Relaxed surfaces of AgAl3 (Pm-3m)

Miller indices refer to the conventional cell with roughly a = 4.0 Å. A slab's termination, or an adsorbate's site, needn't be the most stable one. Unless it was free, the lattice is the bulk crystal's, which may come from another functional.

A (111) slab (7 Ag and 21 Al atoms), relaxed in r2SCAN:
28
Lattice="5.7138 0 0 2.8569 4.9483 0 0 0 28.3959" pbc="T T F"
Ag 0 0 7.131
Al 4.289 2.476 7.233
Al 7.139 2.476 7.233
Al 5.714 4.945 7.233
Al 1.427 0.824 9.561
Al 4.287 0.824 9.561
Al 2.857 3.301 9.561
Ag 5.714 3.299 9.58
Ag 2.857 1.649 11.849
Al 5.714 1.65 11.882
Al 4.285 4.124 11.882
Al 7.142 4.124 11.882
Ag 0 0 14.198
Al 2.857 0 14.198
Al 1.428 2.474 14.198
Al 4.285 2.474 14.198
Al 1.429 0.825 16.514
Al 4.285 0.825 16.514
Al 2.857 3.299 16.514
Ag 5.714 3.299 16.547
Ag 2.857 1.649 18.816
Al 5.714 1.647 18.835
Al 4.284 4.125 18.835
Al 7.144 4.125 18.835
Al 2.857 0.004 21.163
Al 1.432 2.472 21.163
Al 4.282 2.472 21.163
Ag 0 0 21.265

A (221) slab (16 Ag and 48 Al atoms), relaxed in r2SCAN:
64
Lattice="5.7138 0 0 0 17.1415 0 0 0 25.1741" pbc="T T F"
Al 1.419 1.115 7.452
Al 4.295 1.115 7.452
Al 2.857 7.474 7.988
Ag 2.857 15.97 8.048
Ag 0 7.435 8.079
Al 0 16.053 8.17
Al 1.437 5.246 8.644
Al 4.277 5.246 8.644
Ag 2.857 2.989 8.702
Al 1.416 13.79 8.687
Al 4.298 13.79 8.687
Ag 0 11.484 8.955
Al 0 2.843 9.134
Al 2.857 11.517 9.205
Al 1.435 9.159 9.627
Al 4.279 9.159 9.627
Al 1.439 0.428 10.104
Al 4.275 0.428 10.104
Al 0 6.625 10.686
Ag 2.857 6.65 10.72
Ag 0 15.214 10.835
Al 2.857 15.21 10.771
Al 1.461 4.266 11.236
Al 4.253 4.266 11.236
Al 1.415 12.881 11.29
Al 4.298 12.881 11.29
Al 0 10.526 11.671
Ag 0 2.054 11.827
Ag 2.857 10.597 11.829
Al 2.857 1.931 11.894
Al 1.422 8.205 12.392
Al 4.292 8.205 12.392
Al 1.422 16.555 12.782
Al 4.292 16.555 12.782
Ag 0 5.564 13.347
Al 2.857 5.688 13.28
Ag 2.857 14.163 13.345
Al 0 14.234 13.503
Al 1.461 3.353 13.938
Al 4.253 3.353 13.938
Al 1.415 11.879 13.884
Al 4.298 11.879 13.884
Ag 0 9.546 14.339
Al 2.857 9.55 14.403
Al 0 0.994 14.488
Ag 2.857 0.969 14.454
Al 1.439 7.19 15.07
Al 4.275 7.19 15.07
Al 1.435 15.601 15.547
Al 4.279 15.601 15.547
Al 0 4.775 16.04
Al 2.857 13.243 15.97
Ag 0 13.276 16.219
Al 1.437 2.372 16.53
Al 4.277 2.372 16.53
Ag 2.857 4.629 16.472
Al 1.416 10.97 16.487
Al 4.298 10.97 16.487
Al 0 8.707 17.004
Ag 0 0.183 17.095
Ag 2.857 8.79 17.126
Al 2.857 0.145 17.186
Al 1.419 6.504 17.723
Al 4.295 6.504 17.723

A (110) slab (10 Ag and 30 Al atoms), relaxed in r2SCAN:
40
Lattice="5.7138 0 0 0 8.0806 0 0 0 28.6845" pbc="T T F"
Al 2.857 0 7.303
Ag 0 0 7.493
Al 1.436 1.901 8.706
Al 4.277 1.901 8.706
Al 1.436 6.18 8.706
Al 4.277 6.18 8.706
Ag 2.857 4.04 9.424
Al 0 4.04 9.824
Al 0 0 10.302
Ag 2.857 0 10.264
Al 1.455 2.041 11.503
Al 4.259 2.041 11.503
Al 1.455 6.039 11.503
Al 4.259 6.039 11.503
Ag 0 4.04 12.622
Al 2.857 4.04 12.81
Ag 0 0 13.072
Al 2.857 0 13.072
Al 1.428 2.02 14.342
Al 4.285 2.02 14.342
Al 1.428 6.06 14.342
Al 4.285 6.06 14.342
Al 0 4.04 15.612
Ag 2.857 4.04 15.612
Al 0 0 15.875
Ag 2.857 0 16.063
Al 1.402 1.999 17.181
Al 4.312 1.999 17.181
Al 1.402 6.082 17.181
Al 4.312 6.082 17.181
Ag 0 4.04 18.421
Al 2.857 4.04 18.383
Al 2.857 0 18.86
Ag 0 0 19.261
Al 1.421 2.139 19.979
Al 4.293 2.139 19.979
Al 1.421 5.941 19.979
Al 4.293 5.941 19.979
Ag 2.857 4.04 21.192
Al 0 4.04 21.382

A (211) slab (14 Ag and 42 Al atoms), relaxed in r2SCAN:
56
Lattice="5.7138 0 0 0 13.9959 0 0 0 25.9461" pbc="T T F"
Al 1.444 13.953 7.317
Al 4.269 13.953 7.317
Al 2.857 2.235 8.142
Ag 0 2.252 8.07
Al 2.857 9.259 8.12
Ag 0 9.391 8.272
Al 1.454 11.636 8.747
Al 4.26 11.636 8.747
Al 1.405 4.518 8.898
Al 4.309 4.518 8.898
Ag 2.857 6.776 9.378
Al 0 6.886 9.614
Al 0 13.901 9.772
Ag 2.857 13.952 9.85
Al 1.474 9.182 10.532
Al 4.24 9.182 10.532
Al 1.424 2.276 10.575
Al 4.289 2.276 10.575
Ag 0 11.493 11.244
Al 2.857 4.621 11.335
Al 2.857 11.597 11.303
Ag 0 4.624 11.396
Al 1.438 6.956 12.133
Al 4.276 6.956 12.133
Al 1.416 13.939 12.174
Al 4.297 13.939 12.174
Al 0 2.333 12.973
Ag 2.857 2.333 12.973
Al 0 9.331 12.973
Ag 2.857 9.331 12.973
Al 1.416 4.722 13.772
Al 4.297 4.722 13.772
Al 1.438 11.705 13.813
Al 4.276 11.705 13.813
Ag 0 0.041 14.55
Al 2.857 0.044 14.612
Al 2.857 7.065 14.643
Ag 0 7.168 14.702
Al 1.424 2.39 15.371
Al 4.289 2.39 15.371
Al 1.474 9.479 15.414
Al 4.24 9.479 15.414
Ag 2.857 4.709 16.096
Al 0 4.761 16.174
Al 0 11.775 16.332
Ag 2.857 11.885 16.568
Al 1.405 0.148 17.048
Al 4.309 0.148 17.048
Al 1.454 7.025 17.199
Al 4.26 7.025 17.199
Ag 0 9.27 17.674
Al 2.857 2.431 17.804
Al 2.857 9.402 17.826
Ag 0 2.413 17.876
Al 1.444 4.708 18.629
Al 4.269 4.708 18.629
